Relaxed crystal structures

CaGdHg2 (Fm-3m), relaxed in r2SCAN:
{"group": "Fm-3m", "cell": {"a": 7.471}, "sites": [["Ca", "4a", 0, 0, 0], ["Gd", "4b", 0.5, 0.5, 0.5], ["Hg", "8c", 0.25, 0.25, 0.25]]}

CaGdPd2As2 (P63/mmc), relaxed in r2SCAN:
{"group": "P6_3/mmc", "cell": {"a": 4.262, "c": 15.981}, "sites": [["Ca", "2a", 0, 0, 0], ["Gd", "2b", 0, 0, 0.25], ["Pd", "4f", "1/3", "2/3", 0.1305], ["As", "4f", "1/3", "2/3", 0.6254]]}

CaGdPd2As2 (Pmn21), relaxed in r2SCAN:
{"group": "Pmn2_1", "cell": {"a": 4.321, "b": 7.162, "c": 7.655}, "sites": [["Ca", "2a", 0, 0.7565, 0.7], ["Gd", "2a", 0, 0.2573, 0.7933], ["Pd", "2a", 0, 0.9334, 0.0693], ["Pd", "2a", 0, 0.4381, 0.4197], ["As", "2a", 0, 0.537, 0.0952], ["As", "2a", 0, 0.0264, 0.3959]]}

CaGdSb (I4/mmm), relaxed in r2SCAN:
{"group": "I4/mmm", "cell": {"a": 4.66, "c": 16.997}, "sites": [["Ca", "4e", 0, 0, 0.1756], ["Gd", "4c", 0, 0.5, 0], ["Sb", "4e", 0, 0, 0.3644]]}
